Relaxed structures: P-4m2 AlGaAs2(001) [zincblende (100)] on I-42m Cu2CdSnS4(001)

2 cells of AlGaAs2(001) on 1 of Cu2CdSnS4(001), with [110] along [100]; the film is strained by −1.6% and −1.6% in the plane and +1.6% along its normal. The learned potential PET-MAD placed the film on the substrate, for up to three pairs of terminations. DFT then relaxed up to 6 Å on each side of the interface, with the rest of the substrate held and the rest of the film rigid, and the same atoms of each slab alone.

The interface (8 Al, 16 As, 5 Cd, 10 Cu, 8 Ga, 20 S and 5 Sn atoms), relaxed in r2SCAN+rVV10:
72
Lattice="5.559 0 0 0 5.559 0 0 0 61.44" pbc="T T F"
Cu 0.001 2.786 6.844
S 4.006 1.345 6.924
S 1.565 4.215 6.923
Cd 0.002 0 8.429
Sn 2.784 2.78 8.458
S 1.438 1.434 9.986
S 4.131 4.121 9.985
Cu 0.003 2.775 11.16
Cu 2.784 5.553 11.157
S 4.217 1.342 12.357
S 1.342 4.217 12.357
Sn 0 0 13.877
Cd 2.78 2.78 13.877
S 1.342 1.342 15.397
S 4.217 4.217 15.397
Cu 2.78 0 16.591
Cu 0 2.78 16.591
S 4.122 1.437 17.786
S 1.437 4.122 17.786
Cd 0 0 19.305
Sn 2.78 2.78 19.305
S 1.437 1.437 20.825
S 4.122 4.122 20.825
Cu 2.78 0 22.02
Cu 0 2.78 22.02
S 4.217 1.342 23.214
S 1.342 4.217 23.214
Sn 0 0 24.734
Cd 2.78 2.78 24.734
S 1.342 1.342 26.253
S 4.217 4.217 26.253
Cu 5.558 2.778 27.426
Cu 2.778 5.557 27.453
S 4.124 1.452 28.625
S 1.43 4.106 28.627
Cd 5.552 5.556 30.111
Sn 2.775 2.776 30.17
S 1.416 1.395 31.667
S 4.137 4.154 31.669
Cu 5.556 2.772 32.832
Ga 2.775 5.553 33.241
As 4.277 1.466 34.296
As 1.272 4.082 34.295
Al 2.773 2.773 35.723
Al 5.553 5.552 35.76
As 1.389 1.389 37.18
As 4.158 4.156 37.18
Ga 5.553 2.772 38.615
Ga 2.773 5.551 38.615
As 4.163 1.382 40.05
As 1.383 4.162 40.05
Al 2.774 2.77 41.49
Al 5.553 5.55 41.49
As 1.385 1.38 42.928
As 4.165 4.159 42.928
Ga 5.555 2.768 44.37
Ga 2.776 5.548 44.37
As 4.163 1.382 45.81
As 1.383 4.162 45.81
Al 2.774 2.77 47.25
Al 5.553 5.55 47.25
As 1.385 1.38 48.688
As 4.165 4.159 48.688
Ga 5.555 2.768 50.131
Ga 2.776 5.548 50.131
As 4.168 1.387 51.563
As 1.379 4.155 51.56
Al 2.771 2.769 53.025
Al 5.551 5.546 53.022
As 1.599 1.157 54.539
As 3.937 4.383 54.541
Ga 5.546 2.77 54.597

The strained slab of P-4m2 AlGaAs2(001) [zincblende (100)] alone (8 Al, 16 As and 8 Ga atoms), relaxed in r2SCAN+rVV10:
32
Lattice="5.559 0 0 0 5.559 0 0 0 33.6" pbc="T T F"
Ga 2.771 5.549 6.514
As 4.378 1.597 6.627
As 1.164 3.942 6.628
Al 2.771 2.77 8.156
Al 5.55 5.549 8.156
As 1.386 1.375 9.609
As 4.157 4.164 9.609
Ga 5.551 2.769 11.04
Ga 2.771 5.548 11.048
As 4.161 1.379 12.48
As 1.382 4.158 12.48
Al 2.772 2.767 13.92
Al 5.551 5.546 13.92
As 1.383 1.376 15.358
As 4.163 4.156 15.358
Ga 5.554 2.765 16.801
Ga 2.774 5.545 16.801
As 4.161 1.379 18.241
As 1.382 4.158 18.241
Al 2.772 2.767 19.681
Al 5.551 5.546 19.681
As 1.383 1.376 21.119
As 4.163 4.156 21.119
Ga 5.554 2.765 22.561
Ga 2.774 5.545 22.561
As 4.166 1.383 23.994
As 1.377 4.152 23.991
Al 2.77 2.765 25.455
Al 5.549 5.542 25.452
As 1.597 1.154 26.97
Ga 5.544 2.766 27.027
As 3.936 4.38 26.971
